Relaxed surfaces of CrCoB3 (Cmcm)

Miller indices refer to the conventional cell with roughly a = 2.9 Å, b = 17.4 Å, c = 3.0 Å. A slab's termination, or an adsorbate's site, needn't be the most stable one. Unless it was free, the lattice is the bulk crystal's, which may come from another functional.

A (131) slab (72 B, 24 Co and 24 Cr atoms), relaxed in r2SCAN:
120
Lattice="8.4129 0 0 1.0879 9.2263 0 0 0 25.0204" pbc="T T F"
B 3.673 2.014 7.234
B 7.879 2.014 7.234
B 3.705 8.322 7.252
B 7.912 8.322 7.252
B 2.565 5.536 7.375
B 6.772 5.536 7.375
Co 1.411 2.382 7.485
Co 5.618 2.382 7.485
B 2.589 0.72 7.569
B 6.795 0.72 7.569
Cr 1.57 9.137 7.612
Cr 5.777 9.137 7.612
Cr 4.689 6.388 7.744
Cr 8.895 6.388 7.744
B 2.575 7.172 7.674
B 6.782 7.172 7.674
Co 3.567 3.898 7.904
Co 7.773 3.898 7.904
B 1.475 4.352 7.892
B 5.681 4.352 7.892
B 1.596 1.241 9.109
B 5.803 1.241 9.109
B 1.597 7.626 9.178
B 5.803 7.626 9.178
Co 3.66 1.7 9.281
Co 7.867 1.7 9.281
B 4.704 4.861 9.311
B 8.911 4.861 9.311
Cr 3.702 8.442 9.512
Cr 7.909 8.442 9.512
Cr 2.61 5.689 9.649
Cr 6.817 5.689 9.649
B 0.499 0.008 9.791
B 4.706 0.008 9.791
Co 1.545 3.21 9.847
Co 5.751 3.21 9.847
B 4.716 6.482 9.906
B 8.922 6.482 9.906
B 3.638 3.629 9.978
B 7.844 3.629 9.978
B 3.638 0.563 11.1
B 7.844 0.563 11.1
Co 1.53 0.991 11.239
Co 5.736 0.991 11.239
B 3.651 6.938 11.177
B 7.857 6.938 11.177
B 2.587 4.158 11.291
B 6.793 4.158 11.291
Cr 1.551 7.74 11.478
Cr 5.758 7.74 11.478
Cr 4.694 4.972 11.577
Cr 8.9 4.972 11.577
Co 3.63 2.49 11.795
Co 7.836 2.49 11.795
B 3.652 8.551 11.76
B 7.859 8.551 11.76
B 2.591 5.773 11.875
B 6.797 5.773 11.875
B 1.523 2.909 11.951
B 5.729 2.909 11.951
B 1.516 6.223 13.146
B 5.723 6.223 13.146
B 2.584 9.087 13.07
B 6.791 9.087 13.07
Co 3.596 0.28 13.225
Co 7.802 0.28 13.225
B 0.455 3.445 13.26
B 4.661 3.445 13.26
Cr 3.62 7.024 13.443
Cr 7.826 7.024 13.443
Cr 2.556 4.257 13.542
Cr 6.762 4.257 13.542
B 1.52 7.839 13.729
B 5.727 7.839 13.729
Co 1.489 1.779 13.781
Co 5.696 1.779 13.781
B 4.663 5.058 13.843
B 8.869 5.058 13.843
B 3.588 2.207 13.92
B 7.794 2.207 13.92
B 4.676 8.367 15.042
B 8.882 8.367 15.042
B 3.598 5.514 15.114
B 7.804 5.514 15.114
B 2.52 2.762 15.229
B 6.726 2.762 15.229
Co 2.562 8.786 15.173
Co 6.768 8.786 15.173
Cr 1.497 6.307 15.371
Cr 5.703 6.307 15.371
Cr 4.611 3.554 15.508
Cr 8.818 3.554 15.508
Co 3.565 1.07 15.739
Co 7.772 1.07 15.739
B 3.609 7.135 15.709
B 7.816 7.135 15.709
B 2.51 4.37 15.842
B 6.717 4.37 15.842
B 1.423 1.529 15.911
B 5.629 1.529 15.911
B 2.632 7.644 17.128
B 6.838 7.644 17.128
Co 4.747 8.099 17.116
Co 8.953 8.099 17.116
B 1.532 4.825 17.347
B 5.738 4.825 17.347
Cr 3.625 5.608 17.276
Cr 7.831 5.608 17.276
Cr 2.537 2.859 17.409
Cr 6.743 2.859 17.409
Co 1.608 0.388 17.535
Co 5.814 0.388 17.535
B 0.43 2.05 17.451
B 4.637 2.05 17.451
B 1.542 6.461 17.645
B 5.748 6.461 17.645
B 3.553 0.756 17.787
B 7.759 0.756 17.787
B 4.608 3.674 17.768
B 8.815 3.674 17.768

A (111) slab (60 B, 20 Co and 20 Cr atoms), relaxed in r2SCAN with the first 34 atoms held:
100
Lattice="8.4129 0 0 -1.0344 8.7356 0 0 0 24.2995" pbc="T T F"
B 0.499 6.037 10.689
B 4.705 6.037 10.689
Cr 2.606 6.896 10.796
Cr 6.812 6.896 10.796
B 0.5 7.741 10.895
B 4.706 7.741 10.895
B 1.533 2.509 11.316
B 5.74 2.509 11.316
Co 3.641 2.951 11.374
Co 7.847 2.951 11.374
Co 1.539 4.528 11.565
Co 5.745 4.528 11.565
B -0.56 4.97 11.622
B 3.646 4.97 11.622
B -0.561 8.474 12.043
B 3.646 8.474 12.043
Cr 2.574 0.583 12.142
Cr 6.78 0.583 12.142
B 0.475 1.442 12.25
B 4.681 1.442 12.25
B 2.583 5.785 12.777
B 6.789 5.785 12.777
Cr 0.483 6.645 12.885
Cr 4.69 6.645 12.885
B 2.584 7.49 12.983
B 6.79 7.49 12.983
B 3.617 2.258 13.404
B 7.824 2.258 13.404
Co 1.518 2.7 13.462
Co 5.725 2.7 13.462
Co 3.623 4.276 13.653
Co 7.83 4.276 13.653
B 1.524 4.719 13.711
B 5.731 4.719 13.711
B 1.644 3.029 7.246
B 5.851 3.029 7.246
Co 3.592 3.461 7.356
Co 7.799 3.461 7.356
Co 1.512 4.97 7.55
Co 5.719 4.97 7.55
B -0.49 5.428 7.509
B 3.716 5.428 7.509
B 0.555 0.226 7.917
B 4.761 0.226 7.917
B 0.528 1.879 7.873
B 4.734 1.879 7.873
Cr 2.614 1.105 8.118
Cr 6.82 1.105 8.118
B 2.615 6.32 8.489
B 6.821 6.32 8.489
Cr 0.486 7.168 8.711
Cr 4.693 7.168 8.711
B 2.593 8.002 8.678
B 6.8 8.002 8.678
B 3.706 2.716 9.223
B 7.912 2.716 9.223
Co 1.549 3.172 9.343
Co 5.755 3.172 9.343
Co -0.547 4.775 9.523
Co 3.659 4.775 9.523
B 1.588 5.236 9.541
B 5.794 5.236 9.541
B 1.58 8.705 9.953
B 5.786 8.705 9.953
Cr 0.505 0.825 10.109
Cr 4.712 0.825 10.109
B 2.614 1.679 10.184
B 6.82 1.679 10.184
B 1.503 8.223 14.111
B 5.709 8.223 14.111
Cr 0.436 0.324 14.159
Cr 4.642 0.324 14.159
B 2.541 1.198 14.338
B 6.748 1.198 14.338
B 0.42 5.545 14.835
B 4.626 5.545 14.835
Cr 2.508 6.423 14.89
Cr 6.714 6.423 14.89
B 0.396 7.269 15.051
B 4.603 7.269 15.051
Co 3.639 2.438 15.492
Co 7.845 2.438 15.492
B 1.532 2.005 15.6
B 5.738 2.005 15.6
Co 1.514 4.059 15.699
Co 5.721 4.059 15.699
B 3.606 4.453 15.902
B 7.813 4.453 15.902
Cr 2.522 0.034 16.193
Cr 6.728 0.034 16.193
B 0.446 0.959 16.358
B 4.652 0.959 16.358
B -0.609 8.041 16.458
B 3.598 8.041 16.458
B 2.52 5.34 16.892
B 6.727 5.34 16.892
Cr 0.401 6.16 16.853
Cr 4.608 6.16 16.853
B 2.487 6.961 17.102
B 6.693 6.961 17.102

A (151) slab (72 B, 24 Co and 24 Cr atoms), relaxed in r2SCAN:
120
Lattice="8.4129 0 0 3.2103 10.1383 0 0 0 24.6046" pbc="T T F"
B 2.585 4.703 7.184
B 6.792 4.703 7.184
Co 3.598 2.99 7.472
Co 7.804 2.99 7.472
B 1.531 3.474 7.547
B 5.737 3.474 7.547
B 3.737 7.456 7.618
B 7.944 7.456 7.618
Cr 4.706 5.475 7.743
Cr 8.913 5.475 7.743
B 2.6 6.252 7.773
B 6.806 6.252 7.773
B 1.657 0.135 8.13
B 5.864 0.135 8.13
Cr 5.812 8.179 8.147
Cr 10.019 8.179 8.147
B 3.726 8.982 8.248
B 7.933 8.982 8.248
Co 3.623 0.506 8.368
Co 7.83 0.506 8.368
Co 1.555 1.947 8.972
Co 5.762 1.947 8.972
B 4.704 3.676 8.963
B 8.91 3.676 8.963
B 3.652 2.279 9.355
B 7.858 2.279 9.355
B 5.815 6.407 9.37
B 10.021 6.407 9.37
Cr 2.61 4.43 9.478
Cr 6.816 4.43 9.478
B 6.882 9.224 9.815
B 11.088 9.224 9.815
B 4.719 5.15 9.865
B 8.925 5.15 9.865
Cr 3.71 7.14 9.858
Cr 7.916 7.14 9.858
Co 4.706 9.62 10.1
Co 8.913 9.62 10.1
B 5.796 7.885 10.268
B 10.003 7.885 10.268
B 2.575 2.566 10.711
B 6.781 2.566 10.711
Co 3.617 0.836 10.932
Co 7.824 0.836 10.932
B 1.515 1.221 11.132
B 5.721 1.221 11.132
Cr 4.705 3.314 11.165
Cr 8.911 3.314 11.165
B 3.652 5.337 11.198
B 7.858 5.337 11.198
B 2.592 4.043 11.636
B 6.798 4.043 11.636
Cr 5.755 6.069 11.643
Cr 9.962 6.069 11.643
B 4.718 8.155 11.656
B 8.925 8.155 11.656
Co 6.813 8.532 11.886
Co 11.019 8.532 11.886
B 3.654 6.808 12.075
B 7.86 6.808 12.075
B 4.659 1.488 12.53
B 8.866 1.488 12.53
Co 4.711 9.903 12.718
Co 8.918 9.903 12.718
B 3.595 0.141 12.949
B 7.802 0.141 12.949
Cr 2.558 2.227 12.962
Cr 6.765 2.227 12.962
B 1.515 4.253 12.968
B 5.721 4.253 12.968
B 4.662 2.959 13.407
B 8.868 2.959 13.407
Cr 3.608 4.982 13.44
Cr 7.815 4.982 13.44
B 2.592 7.075 13.473
B 6.799 7.075 13.473
Co 4.696 7.46 13.672
Co 8.903 7.46 13.672
B 5.738 5.73 13.893
B 9.945 5.73 13.893
B 2.517 0.411 14.337
B 6.724 0.411 14.337
Co 6.817 8.815 14.504
Co 11.024 8.815 14.504
Cr 0.397 1.156 14.746
Cr 4.604 1.156 14.746
B 3.595 3.146 14.74
B 7.801 3.146 14.74
B 4.642 9.211 14.789
B 8.849 9.211 14.789
Cr 1.497 3.866 15.127
Cr 5.703 3.866 15.127
B 2.499 1.889 15.234
B 6.705 1.889 15.234
B 4.662 6.017 15.25
B 8.868 6.017 15.25
B 3.61 4.62 15.642
B 7.816 4.62 15.642
Co 2.552 6.349 15.633
Co 6.758 6.349 15.633
Co 4.69 7.79 16.237
Co 8.897 7.79 16.237
B 3.591 9.453 16.356
B 7.798 9.453 16.356
Cr 2.501 0.117 16.458
Cr 6.708 0.117 16.458
B 6.656 8.161 16.474
B 10.863 8.161 16.474
B 1.507 2.044 16.832
B 5.714 2.044 16.832
Cr 3.607 2.821 16.861
Cr 7.814 2.821 16.861
B 0.37 0.841 16.986
B 4.576 0.841 16.986
B 2.576 4.822 17.057
B 6.782 4.822 17.057
Co 4.716 5.306 17.133
Co 8.922 5.306 17.133
B 1.522 3.594 17.42
B 5.728 3.594 17.42

A (170) slab (36 B, 12 Co and 12 Cr atoms), relaxed in r2SCAN:
60
Lattice="2.9879 0 0 0 13.5218 0 0 0 24.7309" pbc="T T F"
B 2.241 5.994 7.328
B 2.241 0.1 7.367
B 0.747 9.862 7.357
Co 2.241 2.18 7.604
B 0.747 0.774 7.682
B 0.747 6.637 7.674
Cr 2.241 8.266 7.748
B 2.241 10.472 7.718
Co 0.747 4.591 7.776
Cr 0.747 12.073 7.804
B 2.241 3.692 9.001
B 0.747 7.65 9.215
B 2.241 11.505 9.258
Co 2.241 0.011 9.42
Co 0.747 2.294 9.639
Cr 2.241 6.007 9.57
Cr 0.747 9.863 9.609
B 0.747 4.314 9.766
B 2.241 8.207 9.897
B 0.747 12.167 9.997
B 2.241 1.399 10.889
B 0.747 5.406 11.104
B 2.241 9.329 11.194
Co 2.241 11.345 11.28
Cr 2.241 3.712 11.37
Cr 0.747 7.657 11.501
Co 0.747 13.511 11.539
B 0.747 2.022 11.626
B 2.241 5.959 11.78
B 0.747 9.938 11.915
B 2.241 12.67 12.817
B 0.747 3.128 12.952
B 2.241 7.065 13.105
Cr 2.241 1.429 13.23
Co 2.241 9.097 13.193
Cr 0.747 5.375 13.362
Co 0.747 11.263 13.452
B 0.747 13.279 13.537
B 2.241 3.681 13.628
B 0.747 7.688 13.843
B 2.241 10.442 14.735
B 0.747 0.88 14.834
B 2.241 4.773 14.965
Co 2.241 6.793 15.093
Cr 2.241 12.745 15.122
Cr 0.747 3.08 15.161
Co 0.747 9.076 15.311
B 2.241 1.436 15.516
B 0.747 11.103 15.473
B 0.747 5.394 15.73
Cr 2.241 10.536 16.927
Cr 0.747 0.82 16.984
Co 2.241 4.495 16.956
B 2.241 8.312 17.049
B 0.747 12.137 17.013
B 2.241 2.45 17.058
Co 0.747 6.906 17.127
B 0.747 3.092 17.404
B 0.747 8.987 17.364
B 2.241 12.746 17.375
